Relaxed point defects in CuNa3Nb4La8O24 (P-1)

Each is one defect in a periodic cell, named by the atoms that it adds and removes. Nearby atoms may have rearranged, and its site needn't be the most stable one. Unless it was free, the lattice is the bulk crystal's, which may come from another functional.

La in place of one Cu atom (CuLa17Na6Nb8O48, charge +2), loosely relaxed in r2SCAN:
80
Lattice="7.8434 -8.205 0.0141 8.1608 0.0883 -8.0744 0.4901 8.1472 8.0919" pbc="T T T"
La 10.56 -1.889 -5.96
La 14.31 -5.817 -5.857
O 12.301 -4.628 -5.899
O 8.431 -0.727 -5.86
O 12.681 -2.182 -4.512
O 8.747 1.881 -4.514
O 10.21 -3.608 -4.354
O 6.326 0.525 -4.36
Na 8.002 -4.059 -4.029
Nb 12.107 -4.04 -3.982
Na 4.081 0.044 -4.038
Nb 8.209 0.021 -3.973
O 11.632 -5.952 -3.554
O 14.022 -4.548 -3.599
O 10.115 -0.439 -3.562
O 7.618 -1.849 -3.482
La 9.856 -6.306 -2.126
O 11.887 -3.424 -2.111
La 14.107 -2.386 -2.007
La 5.844 -2.317 -1.959
La 9.829 -2.207 -1.986
O 8.008 0.587 -2.044
La 10.194 1.722 -1.962
La 5.98 1.845 -1.999
O 4.737 -0.255 -1.868
O 9.138 3.837 -1.896
O 8.676 -4.324 -1.823
O 13.178 -0.236 -1.811
O 2.196 -0.456 -0.674
O 6.154 -4.512 -0.559
O 10.545 -0.463 -0.491
O 6.585 3.644 -0.54
O 8.121 6.011 -0.511
O 3.688 1.938 -0.438
O 12.063 1.911 -0.45
O 7.645 -2.119 -0.34
Na 3.925 -4.104 0.007
Nb 4.088 0.039 0.001
Cu 8.247 0.014 0.013
Nb 12.409 -0.006 0.031
Na 4.325 4.116 0.009
Nb 8.495 4.069 -0.019
Nb 7.999 -4.041 0.053
O 8.849 2.149 0.373
O 4.435 -1.881 0.479
O 12.802 -1.908 0.474
O 5.951 0.492 0.524
O 8.37 -5.982 0.55
O 9.909 -3.615 0.573
O 10.343 4.546 0.584
O 14.296 0.481 0.719
O 3.326 0.265 1.848
O 7.355 -3.805 1.928
O 11.753 0.285 1.9
O 7.821 4.356 1.857
La 10.512 -1.818 2.036
La 6.3 -1.693 1.995
La 6.667 2.239 2.015
La 10.65 2.349 1.992
La 2.389 2.414 2.043
O 8.486 -0.557 2.078
O 4.607 3.453 2.142
La 6.64 6.338 2.155
O 8.881 1.878 3.516
O 6.383 0.475 3.598
O 2.471 4.577 3.632
O 4.864 5.983 3.581
Nb 8.288 0.007 4.006
Na 0.247 4.071 4.046
Nb 4.384 4.073 4.01
Na 4.169 -0.03 4.054
O 10.171 -0.493 4.398
O 6.284 3.638 4.38
O 3.816 2.212 4.545
O 7.749 -1.849 4.553
O 8.067 0.764 5.89
O 4.197 4.658 5.93
La 2.189 5.846 5.889
La 5.935 1.92 5.99
La 8.33 -0.056 8.103

La in place of one Nb atom (Cu2La17Na6Nb7O48, charge -2), loosely relaxed in r2SCAN:
80
Lattice="7.8434 -8.205 0.0141 8.1608 0.0883 -8.0744 0.4901 8.1472 8.0919" pbc="T T T"
La 10.515 -1.817 -6.05
La 14.422 -5.915 -6.025
O 12.347 -4.775 -5.892
O 8.446 -0.655 -5.903
O 12.639 -2.185 -4.599
O 8.734 1.915 -4.561
O 10.249 -3.603 -4.54
O 6.303 0.477 -4.485
Nb 12.131 -4.054 -4.03
Nb 8.207 0.047 -4.029
Na 8.386 4.164 -4.002
O 10.112 -0.381 -3.58
O 11.618 -5.92 -3.452
O 14.01 -4.502 -3.514
O 7.684 -1.817 -3.491
O 11.914 -3.332 -2.163
O 7.961 0.753 -2.157
O 8.955 -4.383 -2.101
La 9.778 -6.473 -1.977
La 5.84 -2.337 -1.994
La 9.85 -2.19 -2.028
La 10.167 1.75 -1.955
La 5.896 1.918 -2.015
La 14.105 -2.313 -1.942
O 4.744 -0.232 -1.888
O 12.995 -0.242 -1.871
O 9.089 3.868 -1.863
O 5.896 -4.545 -0.729
O 7.581 -1.862 -0.474
O 2.237 -0.526 -0.495
O 10.495 -0.446 -0.511
O 6.55 3.697 -0.525
O 3.739 1.924 -0.407
O 11.927 1.936 -0.38
O 8.113 6.077 -0.365
Cu 7.922 0.101 -0.213
La 8.046 -4.093 0.008
Nb 4.124 0.011 0.006
Nb 12.371 0.024 0.02
Na 4.363 4.119 0.017
Nb 8.449 4.124 0.013
Na 12.538 4.131 0.01
Cu 0.36 -0.077 0.237
O 4.501 -1.905 0.419
O 12.812 -1.89 0.416
O 8.783 2.167 0.393
O 8.487 -6.316 0.524
O 6.006 0.546 0.507
O 14.242 0.492 0.556
O 10.348 4.549 0.552
O 10.195 -3.637 0.744
O 3.498 0.25 1.898
O 11.741 0.289 1.908
O 7.811 4.382 1.89
La 6.32 -1.717 1.993
La 2.405 2.359 2.007
La 10.639 2.362 1.987
La 6.731 6.503 1.967
O 7.145 -3.806 2.122
La 10.57 -1.866 2.062
La 6.66 2.241 2.081
O 8.527 -0.724 2.209
O 4.623 3.38 2.191
O 8.82 1.834 3.444
O 4.942 5.944 3.49
O 6.386 0.417 3.604
O 2.47 4.564 3.669
Na 8.514 4.089 4.03
Na 4.168 -0.029 4.053
Nb 8.292 -0.02 4.061
Na 12.418 -0.013 4.056
Nb 4.371 4.084 4.05
O 6.27 3.596 4.428
O 10.199 -0.458 4.515
O 3.799 2.22 4.607
O 7.766 -1.875 4.676
O 8.056 0.686 5.911
O 4.115 4.785 5.908
La 2.077 5.924 6.025
La 6.01 1.826 6.053

Cu in place of one O atom (Cu3La16Na6Nb8O47, charge +1), loosely relaxed in r2SCAN:
80
Lattice="7.8434 -8.205 0.0141 8.1608 0.0883 -8.0744 0.4901 8.1472 8.0919" pbc="T T T"
La 14.377 -5.91 -6.043
La 10.485 -1.784 -5.992
O 8.452 -0.547 -5.963
O 12.371 -4.672 -5.863
O 12.68 -2.144 -4.568
O 8.715 1.943 -4.598
O 6.302 0.512 -4.483
O 10.245 -3.537 -4.39
Nb 8.206 0.091 -4.062
Na 8.002 -4.032 -4.007
Nb 12.158 -3.996 -3.98
Na 4.087 0.059 -4.023
Na 8.405 4.141 -4.03
O 10.096 -0.375 -3.583
O 11.584 -5.876 -3.467
O 14.036 -4.455 -3.522
O 7.656 -1.785 -3.523
O 11.93 -3.321 -2.105
La 5.814 -2.376 -2.061
O 7.952 0.743 -2.144
La 9.743 -6.365 -1.981
La 14.159 -2.305 -1.962
La 9.857 -2.163 -2.004
La 5.88 1.941 -2.01
O 4.728 -0.259 -1.891
La 10.178 1.741 -1.867
O 8.695 -4.297 -1.846
O 13.052 -0.256 -1.831
O 9.115 3.865 -1.832
O 6.147 -4.558 -0.502
O 2.169 -0.438 -0.536
O 10.496 -0.395 -0.481
Cu 7.49 -0.236 -0.525
O 6.587 3.636 -0.456
O 7.65 -2.162 -0.418
O 3.679 1.94 -0.417
O 12.058 1.939 -0.378
O 8.113 6.041 -0.391
Na 3.93 -4.085 0.033
Nb 8.038 -4.081 0.044
Nb 4.046 -0.005 -0.03
Na 4.327 4.124 0.023
Cu 0.194 -0.013 0.087
Nb 12.392 0.02 0.067
Nb 8.491 4.136 0.053
O 8.397 -6.021 0.4
O 4.504 -1.885 0.438
O 5.975 0.576 0.429
O 12.747 -1.902 0.523
O 14.316 0.468 0.538
O 8.907 2.174 0.486
O 9.919 -3.649 0.615
O 10.368 4.585 0.611
Cu 8.87 0.174 1.35
O 7.368 -3.826 1.904
O 3.493 0.273 1.88
O 11.774 0.304 1.936
O 7.826 4.368 1.928
La 6.304 -1.728 2.019
La 6.627 2.248 2.023
La 2.368 2.338 1.977
La 6.749 6.485 2.02
La 10.704 -1.943 2.149
La 10.703 2.422 2.132
O 4.562 3.394 2.2
O 6.445 0.412 3.536
O 4.956 5.902 3.556
O 8.938 1.88 3.727
O 2.484 4.505 3.689
Na 4.183 -0.011 4.076
Nb 8.3 0.004 4.096
Nb 4.375 3.983 4.102
O 7.713 -1.886 4.401
O 10.178 -0.626 4.352
O 6.277 3.581 4.528
O 3.862 2.173 4.691
O 8.099 0.507 5.997
O 4.139 4.74 5.96
La 2.113 5.9 6.015
La 6.049 1.806 6.148

Cu in place of one O atom (Cu3La16Na6Nb8O47, charge +3), loosely relaxed in r2SCAN:
80
Lattice="7.8434 -8.205 0.0141 8.1608 0.0883 -8.0744 0.4901 8.1472 8.0919" pbc="T T T"
La 10.465 -1.82 -5.981
La 14.421 -5.915 -5.941
O 12.435 -4.673 -5.865
O 8.416 -0.574 -5.892
O 12.578 -2.167 -4.552
O 10.212 -3.704 -4.505
O 8.745 1.92 -4.513
O 6.301 0.542 -4.363
Na 11.9 -8.147 -4.001
Na 8.007 -4.032 -3.993
Nb 12.114 -4.044 -3.963
Nb 8.2 0.048 -3.992
Na 12.291 0.047 -3.968
O 14.016 -4.461 -3.538
O 7.661 -1.83 -3.505
O 10.076 -0.385 -3.482
O 11.592 -5.906 -3.416
O 11.89 -3.346 -2.107
O 7.948 0.728 -2.089
La 5.885 1.912 -2.051
La 5.836 -2.361 -2.049
La 9.838 -6.405 -1.868
La 14.087 -2.343 -1.919
La 9.857 -2.159 -1.895
La 10.137 1.806 -1.933
O 9.084 3.95 -1.892
O 8.74 -4.33 -1.835
O 4.69 -0.29 -1.847
O 12.939 -0.255 -1.778
O 6.15 -4.519 -0.554
O 2.159 -0.4 -0.515
Cu 7.493 -0.269 -0.527
O 6.563 3.625 -0.468
O 7.652 -2.18 -0.369
O 8.03 6.055 -0.36
O 3.763 1.919 -0.35
O 11.978 1.937 -0.324
O 10.362 -0.516 -0.222
Na 3.969 -4.074 0.036
Nb 8.027 -4.105 0.042
Nb 4.07 -0.028 0.027
Na 4.31 4.096 0.001
Nb 8.459 4.142 0.004
Nb 12.455 0.04 0.137
O 9.002 2.237 0.26
O 8.379 -6.048 0.432
Cu 0.455 0.135 0.403
O 4.422 -1.928 0.495
O 12.746 -1.911 0.534
O 6.007 0.393 0.543
O 10.371 4.665 0.508
O 9.92 -3.658 0.605
O 14.276 0.462 0.616
Cu 9.203 0.297 1.041
O 7.386 -3.847 1.914
O 3.466 0.262 1.914
La 10.774 2.531 1.948
O 7.881 4.275 1.919
O 11.738 0.309 1.968
La 6.529 2.219 1.977
La 6.784 6.406 2.028
La 10.765 -1.987 2.101
La 6.176 -1.818 2.062
La 2.371 2.337 2.05
O 4.522 3.466 2.165
O 8.761 1.152 2.697
O 6.371 0.312 3.487
O 4.97 5.918 3.565
O 2.498 4.569 3.718
Na 8.094 -4.118 4.062
Nb 4.385 4.016 4.069
Nb 8.203 -0.038 4.186
O 7.693 -1.885 4.433
O 6.292 3.506 4.416
O 10.101 -0.494 4.483
O 3.83 2.189 4.62
O 8.036 0.91 5.793
O 4.213 4.665 5.965
La 5.896 1.895 6.135
La 2.199 5.877 6.063

Cu in place of one O atom (Cu3La16Na6Nb8O47, charge -1, atomic moments summing to 1.6 μB), loosely relaxed in r2SCAN:
80
Lattice="7.8434 -8.205 0.0141 8.1608 0.0883 -8.0744 0.4901 8.1472 8.0919" pbc="T T T"
La 14.355 -5.915 -6.026
La 10.515 -1.812 -6.027
O 12.358 -4.642 -5.868
O 8.486 -0.64 -5.863
O 8.712 1.921 -4.618
O 12.692 -2.138 -4.523
O 6.322 0.494 -4.478
O 10.246 -3.498 -4.368
Na 8.018 -3.999 -4.002
Nb 12.138 -3.997 -3.977
Na 4.132 0.029 -3.986
Nb 8.224 0.073 -4.029
Na 12.309 0.093 -4
Na 8.405 4.121 -4.037
O 11.593 -5.883 -3.481
O 14.029 -4.482 -3.544
O 7.671 -1.778 -3.417
O 10.096 -0.325 -3.449
O 11.933 -3.345 -2.093
O 7.925 0.806 -2.123
La 9.669 -6.455 -2.037
La 5.797 -2.403 -2.018
La 14.175 -2.289 -2.024
La 5.849 1.964 -1.973
La 9.872 -2.175 -1.939
O 4.765 -0.256 -1.866
O 8.7 -4.296 -1.84
O 13.02 -0.259 -1.836
La 10.167 1.752 -1.836
O 9.099 3.88 -1.843
O 6.144 -4.571 -0.57
O 2.202 -0.488 -0.504
Cu 7.451 -0.243 -0.535
O 6.587 3.662 -0.463
O 7.627 -2.156 -0.378
O 3.647 1.935 -0.42
O 12.044 1.934 -0.352
O 8.111 6.057 -0.383
O 10.486 -0.407 -0.347
Cu 16.281 -0.031 -0.144
Nb 8.01 -4.102 0.034
Nb 4.046 -0.002 -0.017
Na 4.339 4.133 0.037
Nb 8.492 4.128 0.048
Nb 12.429 0.045 0.067
O 8.379 -6.018 0.412
O 5.961 0.635 0.432
O 8.944 2.206 0.423
O 4.53 -1.878 0.467
O 12.78 -1.894 0.505
O 14.377 0.443 0.53
O 9.905 -3.616 0.59
O 10.367 4.587 0.613
Cu 8.936 0.143 1.24
O 7.335 -3.866 1.899
O 3.47 0.28 1.894
La 2.367 2.365 1.943
O 7.833 4.377 1.929
O 11.942 0.334 1.966
La 6.747 6.47 2.03
La 6.353 -1.718 2.1
La 6.642 2.229 2.056
La 10.693 2.373 2.141
La 10.746 -1.904 2.161
O 4.562 3.373 2.209
O 2.466 4.477 3.623
O 4.986 5.893 3.55
O 6.373 0.544 3.661
Nb 8.392 -0.012 3.833
O 9.031 1.97 3.758
Nb 4.334 3.99 4.12
O 10.296 -0.656 4.345
O 7.676 -1.939 4.437
O 6.261 3.608 4.526
O 3.835 2.188 4.705
O 4.078 4.798 5.934
O 8.151 0.468 5.994
La 6.179 1.697 5.993
La 1.999 6.007 5.968
Na 4.412 4.044 8.084

Cu in place of one O atom (Cu3La16Na6Nb8O47, charge -3), loosely relaxed in r2SCAN:
80
Lattice="7.8434 -8.205 0.0141 8.1608 0.0883 -8.0744 0.4901 8.1472 8.0919" pbc="T T T"
La 14.336 -5.94 -6.055
La 10.518 -1.827 -6.016
O 12.374 -4.62 -5.873
O 8.498 -0.651 -5.852
O 8.708 1.911 -4.637
O 12.706 -2.131 -4.5
O 6.318 0.488 -4.488
O 10.231 -3.461 -4.327
Na 8.004 -3.979 -3.995
Nb 12.126 -3.997 -3.978
Na 4.124 0.012 -3.994
Nb 8.224 0.077 -4.012
Na 8.412 4.105 -4.038
O 11.592 -5.91 -3.488
O 14.03 -4.477 -3.528
O 7.66 -1.77 -3.394
O 10.099 -0.316 -3.411
O 11.904 -3.371 -2.071
O 7.895 0.801 -2.123
La 9.654 -6.461 -2.046
La 5.771 -2.408 -2.012
La 14.179 -2.333 -2.027
La 5.821 1.951 -1.982
La 9.878 -2.185 -1.905
O 4.692 -0.267 -1.871
O 13.056 -0.273 -1.876
O 9.107 3.856 -1.871
O 8.675 -4.288 -1.841
La 10.165 1.741 -1.802
O 6.112 -4.591 -0.56
O 2.147 -0.478 -0.485
Cu 7.479 -0.219 -0.466
O 6.566 3.619 -0.471
O 7.528 -2.159 -0.355
O 12.106 1.928 -0.385
O 3.572 1.955 -0.394
O 8.095 6.052 -0.409
O 10.526 -0.427 -0.302
Nb 7.992 -4.093 0.027
Nb 4.024 0 -0.004
Nb 12.475 0.037 0.035
Na 4.339 4.131 0.046
Na 12.553 4.125 0.005
Nb 8.505 4.1 0.06
O 5.896 0.707 0.347
O 8.364 -6.034 0.397
O 9.032 2.168 0.383
O 9.896 -3.55 0.548
O 4.487 -1.878 0.476
O 12.832 -1.914 0.46
O 14.444 0.436 0.494
O 10.382 4.576 0.66
Cu 8.926 0.157 1.323
O 7.34 -3.909 1.91
O 3.449 0.292 1.908
La 2.359 2.395 1.918
O 12.043 0.343 1.951
La 6.676 2.263 1.965
O 7.823 4.41 1.956
La 6.764 6.483 2.007
La 10.757 -1.858 2.119
La 6.375 -1.78 2.108
La 10.694 2.332 2.177
O 4.57 3.351 2.212
O 4.986 5.894 3.53
O 6.431 0.592 3.644
O 2.464 4.473 3.568
Nb 8.408 0.003 3.778
O 9.062 2.006 3.827
Na 4.172 0.024 4.063
Nb 4.321 3.994 4.117
O 10.269 -0.668 4.337
O 7.673 -1.927 4.424
O 6.251 3.635 4.558
O 3.828 2.197 4.711
O 4.038 4.82 5.925
O 8.158 0.432 5.972
La 6.211 1.686 5.987
La 1.923 6.015 5.987
Cu 8.266 -0.076 8.018

Cu in place of one O atom (Cu3La16Na6Nb8O47, charge +2, atomic moments summing to 0.6 μB), loosely relaxed in r2SCAN:
80
Lattice="7.8434 -8.205 0.0141 8.1608 0.0883 -8.0744 0.4901 8.1472 8.0919" pbc="T T T"
La 14.414 -5.893 -5.985
La 10.475 -1.771 -5.971
O 12.402 -4.648 -5.875
O 8.394 -0.599 -5.937
O 8.724 1.903 -4.575
O 12.682 -2.15 -4.549
O 10.246 -3.56 -4.412
O 6.278 0.518 -4.431
Nb 12.167 -4.014 -3.977
Nb 8.175 0.049 -4.023
Na 8.421 4.125 -4.014
O 14.049 -4.488 -3.56
O 10.084 -0.42 -3.643
O 11.587 -5.89 -3.482
O 7.644 -1.826 -3.512
O 11.953 -3.341 -2.111
O 7.941 0.686 -2.125
La 9.804 -6.429 -1.969
La 5.813 -2.347 -2.047
La 14.159 -2.299 -1.99
La 9.859 -2.193 -2.046
La 5.89 1.901 -2.033
O 8.722 -4.376 -1.857
O 4.674 -0.259 -1.909
La 10.153 1.757 -1.914
O 13.021 -0.253 -1.781
O 9.087 3.884 -1.841
O 10.415 -0.378 -0.616
O 6.144 -4.529 -0.477
O 7.714 -2.19 -0.454
O 2.184 -0.444 -0.542
O 6.565 3.638 -0.482
Cu 7.576 -0.268 -0.383
O 3.676 1.931 -0.407
O 8.038 6.041 -0.375
O 11.994 1.949 -0.35
Na 3.938 -4.06 0.039
Nb 8.057 -4.111 0.014
Nb 4.09 -0.005 -0.016
Na 4.334 4.103 0.016
Nb 8.439 4.148 0.027
Nb 12.306 0.006 0.075
O 8.353 -6.064 0.4
O 4.525 -1.888 0.431
Cu 0.477 0.141 0.362
O 5.993 0.579 0.395
O 8.891 2.175 0.461
O 9.939 -3.716 0.609
O 12.635 -1.889 0.58
O 10.345 4.626 0.571
O 14.115 0.468 0.719
Cu 9.233 0.197 1.177
O 7.451 -3.832 1.904
O 3.498 0.263 1.88
O 11.319 0.27 1.857
O 7.835 4.348 1.923
La 6.289 -1.803 2.04
La 6.671 2.215 2.005
La 2.38 2.328 2.002
La 6.735 6.46 2.002
La 10.685 2.56 2.055
La 10.681 -2.075 2.182
O 4.581 3.388 2.206
O 6.451 0.307 3.428
O 8.832 1.796 3.514
O 4.923 5.892 3.551
O 2.486 4.431 3.727
Na 12.358 0.005 3.997
Na 4.189 -0.024 4.08
Nb 4.412 3.964 4.104
Na 8.486 4.068 4.085
Nb 8.258 0.015 4.175
O 7.723 -1.908 4.385
O 10.131 -0.589 4.405
O 6.298 3.556 4.542
O 3.893 2.147 4.697
O 8.01 0.555 5.976
O 4.17 4.715 5.969
La 2.144 5.874 6.056
La 5.969 1.853 6.219

Cu in place of one O atom (Cu3La16Na6Nb8O47, charge -2, atomic moments summing to 0.8 μB), relaxed in r2SCAN:
80
Lattice="7.8434 -8.205 0.0141 8.1608 0.0883 -8.0744 0.4901 8.1472 8.0919" pbc="T T T"
La 14.393 -5.884 -6.087
La 10.518 -1.8 -6.031
O 12.36 -4.666 -5.873
O 8.476 -0.627 -5.882
O 12.673 -2.137 -4.565
O 8.748 1.915 -4.611
O 6.325 0.524 -4.491
O 10.237 -3.524 -4.403
Na 8.017 -3.985 -4.007
Nb 12.129 -3.991 -3.989
Na 4.141 0.021 -3.988
Nb 8.221 0.075 -4.033
Na 8.415 4.112 -4.018
O 14.025 -4.463 -3.552
O 11.583 -5.88 -3.476
O 7.654 -1.767 -3.413
O 10.08 -0.351 -3.426
O 11.929 -3.321 -2.11
O 7.914 0.846 -2.138
La 9.658 -6.484 -2.034
La 5.801 -2.457 -1.976
La 14.176 -2.28 -2.011
La 5.832 1.97 -2.007
O 8.68 -4.338 -1.865
La 9.835 -2.205 -1.851
O 4.786 -0.268 -1.861
O 12.996 -0.254 -1.837
La 10.162 1.742 -1.841
O 9.127 3.882 -1.834
O 6.083 -4.616 -0.557
Cu 7.47 -0.228 -0.579
O 2.218 -0.494 -0.518
O 3.66 1.935 -0.451
O 6.588 3.7 -0.519
O 8.119 6.08 -0.387
O 7.552 -2.123 -0.337
O 10.455 -0.395 -0.31
O 12.013 1.934 -0.335
Nb 8.021 -4.111 0.027
Nb 4.071 0.005 -0.009
Cu 16.431 0.029 -0.008
Na 4.36 4.128 0.03
Nb 8.484 4.147 0.046
Na 12.552 4.12 0.016
Nb 12.428 0.051 0.072
O 8.397 -6.105 0.393
O 5.962 0.636 0.444
O 8.909 2.224 0.449
O 4.519 -1.882 0.48
O 12.778 -1.897 0.493
O 14.36 0.434 0.529
O 9.987 -3.58 0.571
O 10.363 4.587 0.632
Cu 8.954 0.101 1.226
O 7.385 -3.849 1.925
O 3.45 0.296 1.883
La 2.354 2.414 1.905
O 7.802 4.403 1.92
O 11.927 0.32 1.971
La 6.732 6.495 2.027
La 10.746 -1.92 2.14
La 6.386 -1.732 2.075
La 6.693 2.211 2.09
La 10.682 2.362 2.138
O 4.588 3.363 2.213
O 4.974 5.889 3.534
O 2.475 4.485 3.623
O 6.364 0.524 3.668
O 8.949 1.973 3.718
Nb 8.381 -0.03 3.835
Na 4.147 0.009 4.064
Nb 4.346 3.976 4.115
O 7.693 -1.949 4.441
O 10.294 -0.602 4.376
O 6.268 3.6 4.529
O 3.825 2.188 4.714
O 4.077 4.793 5.934
O 8.136 0.424 6.014
La 6.201 1.699 6.015
La 2.01 6.008 5.971

Cu in place of one La atom (Cu3La15Na6Nb8O48, charge -2), loosely relaxed in r2SCAN:
80
Lattice="7.8434 -8.205 0.0141 8.1608 0.0883 -8.0744 0.4901 8.1472 8.0919" pbc="T T T"
Na 12.088 -4.008 -8.046
La 14.472 -5.917 -6.017
La 10.463 -1.755 -5.996
O 12.396 -4.776 -5.882
O 8.415 -0.512 -5.904
O 12.656 -2.19 -4.618
O 10.233 -3.6 -4.503
O 8.849 1.915 -4.453
O 6.366 0.764 -4.237
Na 7.986 -3.983 -4.08
Na 4.219 0.016 -4.091
Nb 12.117 -4.075 -4.011
Nb 8.153 -0.029 -4.045
O 14.029 -4.452 -3.552
O 10.111 -0.442 -3.639
O 11.567 -5.897 -3.424
O 7.747 -1.812 -3.34
O 11.897 -3.316 -2.16
La 5.877 -2.375 -1.956
La 14.125 -2.319 -2.022
La 9.86 -2.131 -1.979
O 8.052 0.636 -2.024
La 10.161 1.774 -1.98
La 6.043 1.879 -2.021
La 9.755 -6.485 -1.895
O 4.844 -0.259 -1.888
O 13.035 -0.245 -1.858
O 9.113 3.883 -1.851
O 8.719 -4.331 -1.85
O 2.311 -0.443 -0.613
O 6.557 3.752 -0.569
O 8.23 6.103 -0.629
O 6.181 -4.514 -0.52
O 10.526 -0.404 -0.493
O 3.769 1.926 -0.414
O 11.938 1.952 -0.372
O 7.66 -2.14 -0.348
Nb 8.095 -4.078 0.03
Na 12.155 -4.087 -0.003
Nb 4.148 0.004 -0.028
Cu 8.184 -0.005 -0.001
Nb 12.415 0.006 0.065
Nb 8.43 4.208 0.052
O 4.553 -1.909 0.412
O 14.292 0.756 0.354
O 8.792 2.275 0.433
O 8.493 -5.968 0.456
O 9.96 -3.55 0.55
O 12.739 -1.892 0.481
O 6.061 0.496 0.504
O 10.338 4.617 0.61
Cu 7.747 7.539 0.61
Cu 6.175 5.668 1.841
O 7.411 -3.852 1.918
O 3.508 0.246 1.875
O 11.778 0.32 1.921
O 7.703 4.462 1.873
La 6.347 -1.728 1.994
La 6.652 2.244 2.016
La 10.65 2.385 1.957
La 10.604 -1.838 2.097
O 8.559 -0.595 2.052
La 2.402 2.315 2.076
O 4.574 3.374 2.175
O 8.797 1.893 3.407
O 6.39 0.419 3.543
O 4.901 5.912 3.471
O 2.473 4.557 3.643
Nb 8.302 0.034 3.99
Na 4.186 -0.034 4.058
Na 0.262 4.068 4.059
Nb 4.396 4.094 4.065
O 10.2 -0.463 4.415
O 7.741 -1.859 4.472
O 6.28 3.63 4.523
O 3.834 2.206 4.6
O 8.078 0.702 5.833
O 4.145 4.755 5.948
La 2.085 5.949 6.003
La 6.026 1.82 6.11

Cu in place of one Nb atom (Cu3La16Na6Nb7O48, charge -4), loosely relaxed in r2SCAN:
80
Lattice="7.8434 -8.205 0.0141 8.1608 0.0883 -8.0744 0.4901 8.1472 8.0919" pbc="T T T"
Cu 8.458 -0.122 -7.943
La 14.566 -5.806 -6.296
La 10.552 -1.788 -6.001
O 12.372 -4.771 -5.889
O 8.461 -0.713 -5.894
O 12.676 -2.193 -4.614
O 6.328 0.53 -4.566
O 8.811 1.886 -4.609
O 10.23 -3.656 -4.543
Na 8.007 -3.986 -4.09
Nb 12.124 -4.048 -4.028
Na 4.079 0 -3.983
Nb 8.204 0.053 -4.034
Na 8.403 4.092 -3.977
O 14.019 -4.448 -3.515
O 7.596 -1.778 -3.468
O 10.079 -0.422 -3.499
O 11.575 -5.909 -3.439
O 11.876 -3.334 -2.165
O 7.948 0.828 -2.184
La 5.854 1.891 -2.068
O 8.516 -4.29 -1.951
La 14.067 -2.29 -1.986
La 10.199 1.685 -1.981
La 9.59 -6.267 -1.853
O 12.958 -0.191 -1.887
La 6.005 -2.531 -1.802
O 4.858 -0.307 -1.84
O 9.165 3.841 -1.839
La 9.682 -2.289 -1.749
O 6.57 3.7 -0.595
O 5.897 -4.66 -0.476
O 2.269 -0.569 -0.533
O 3.72 1.921 -0.477
O 7.604 -1.731 -0.376
O 10.492 -0.451 -0.434
O 8.141 6.082 -0.416
O 11.888 1.936 -0.322
Cu 7.968 0.249 -0.11
Cu 8.064 -4.126 0.019
Nb 4.126 0.006 0.003
Nb 12.375 0.024 0.022
Na 4.419 4.115 0.005
Nb 8.448 4.123 0.012
Na 12.479 4.134 0.021
O 8.49 -6.419 0.393
O 12.857 -1.891 0.362
O 8.751 2.156 0.443
O 10.193 -3.526 0.495
O 4.526 -1.909 0.485
O 14.259 0.496 0.477
O 5.972 0.581 0.558
O 10.325 4.545 0.617
La 2.26 2.536 1.821
La 6.504 -1.91 1.869
O 11.787 0.236 1.93
O 3.391 0.319 1.853
O 7.736 4.405 1.866
O 7.565 -3.886 1.972
La 10.509 -1.895 2
La 10.675 2.334 2.032
La 6.707 6.565 2.004
La 6.654 2.223 2.11
O 8.528 -0.626 2.181
O 4.603 3.34 2.196
O 4.877 5.921 3.392
O 8.842 1.863 3.533
O 2.464 4.534 3.627
O 6.399 0.465 3.661
Na 4.173 0.01 3.995
Nb 8.294 -0.022 4.063
Nb 4.37 4.085 4.052
O 10.188 -0.507 4.466
O 6.275 3.626 4.472
O 7.746 -1.907 4.594
O 3.862 2.241 4.703
O 8.062 0.581 5.948
O 4.14 4.826 5.904
La 2.083 5.94 6
La 6.076 1.849 6.119

Cu in place of one Nb atom (Cu3La16Na6Nb7O48, charge -3, atomic moments summing to 1 μB), loosely relaxed in r2SCAN:
80
Lattice="7.8434 -8.205 0.0141 8.1608 0.0883 -8.0744 0.4901 8.1472 8.0919" pbc="T T T"
La 14.536 -5.834 -6.238
La 10.536 -1.791 -5.999
O 12.365 -4.774 -5.888
O 8.451 -0.678 -5.911
O 12.673 -2.195 -4.625
O 8.798 1.893 -4.596
O 10.226 -3.647 -4.512
O 6.324 0.53 -4.538
Na 8.004 -3.999 -4.064
Nb 12.127 -4.049 -4.026
Nb 8.205 0.052 -4.032
Na 8.41 4.105 -4.003
O 14.029 -4.455 -3.545
O 7.612 -1.789 -3.477
O 10.085 -0.424 -3.525
O 11.576 -5.906 -3.431
O 11.887 -3.33 -2.164
O 7.956 0.788 -2.162
La 5.87 1.897 -2.075
La 14.083 -2.288 -1.984
La 10.203 1.701 -1.976
La 9.621 -6.302 -1.865
O 8.506 -4.292 -1.876
O 12.983 -0.189 -1.878
La 5.976 -2.49 -1.84
La 9.717 -2.264 -1.805
O 4.843 -0.298 -1.844
O 9.159 3.846 -1.845
O 6.568 3.707 -0.596
O 2.251 -0.533 -0.533
O 10.486 -0.444 -0.459
O 3.733 1.921 -0.474
O 5.987 -4.615 -0.444
O 7.617 -1.82 -0.364
O 8.14 6.08 -0.41
O 11.918 1.941 -0.331
Cu 7.973 0.169 -0.128
Cu 8.048 -4.101 0.012
Nb 4.125 0.008 0.005
Nb 12.374 0.024 0.022
Na 4.391 4.117 0
Nb 8.448 4.121 0.012
Na 12.509 4.132 0.026
Cu 0.291 -0.132 0.15
O 8.475 -6.342 0.384
O 12.83 -1.896 0.372
O 8.752 2.155 0.437
O 10.105 -3.565 0.463
O 4.513 -1.907 0.482
O 14.263 0.49 0.502
O 5.991 0.543 0.554
O 10.329 4.536 0.621
O 7.583 -3.89 1.897
La 6.472 -1.88 1.884
O 11.762 0.235 1.921
O 3.404 0.313 1.856
La 2.279 2.501 1.85
O 7.744 4.398 1.872
La 10.498 -1.899 1.985
La 10.659 2.331 2.027
La 6.703 6.546 2.002
La 6.65 2.219 2.1
O 8.522 -0.62 2.171
O 4.599 3.347 2.191
O 4.874 5.922 3.4
O 8.839 1.867 3.549
O 2.466 4.532 3.613
O 6.4 0.465 3.659
Na 4.179 0.007 4.006
Nb 8.293 -0.022 4.061
Nb 4.371 4.082 4.053
Na 4.561 8.151 4.095
O 10.185 -0.506 4.468
O 6.277 3.629 4.485
O 7.748 -1.911 4.577
O 3.866 2.239 4.699
O 4.141 4.818 5.91
O 8.064 0.575 5.955
La 2.085 5.942 6.011
La 6.088 1.859 6.131
